Relaxed surfaces of Al2S3 (C2/m)

Miller indices refer to the conventional cell with roughly a = 15.1 Å, b = 3.6 Å, c = 7.1 Å, beta = 103.8°. A slab's termination, or an adsorbate's site, needn't be the most stable one. Unless it was free, the lattice is the bulk crystal's, which may come from another functional.

A (100) slab (12 Al and 18 S atoms), relaxed in r2SCAN with the first 10 atoms held:
30
Lattice="3.6065 0 0 0 6.9842 0 0 0 34.0786" pbc="T T F"
S 1.803 1.679 14.444
S 1.803 5.45 14.454
Al 0 0.158 14.628
Al 1.803 3.52 15.732
S 0 0.044 17.042
S 0 3.592 17.037
Al 1.803 0.117 18.347
Al 0 3.479 19.451
S 1.803 1.957 19.635
S 1.803 5.17 19.624
S 0 0.253 6.888
S 0 3.352 6.892
Al 1.803 1.807 7.355
Al 0 5.297 8.129
S 1.803 5.267 9.476
S 1.803 1.737 9.656
Al 0 1.855 10.936
Al 1.803 5.221 11.915
S 0 6.889 12.144
S 0 3.714 12.165
S 0 3.731 21.934
S 0 6.907 21.914
Al 1.803 5.399 22.164
Al 0 1.781 23.142
S 1.803 1.899 24.423
S 1.803 5.354 24.603
Al 0 5.324 25.949
Al 1.803 1.83 26.724
S 0 0.285 27.187
S 0 3.383 27.19
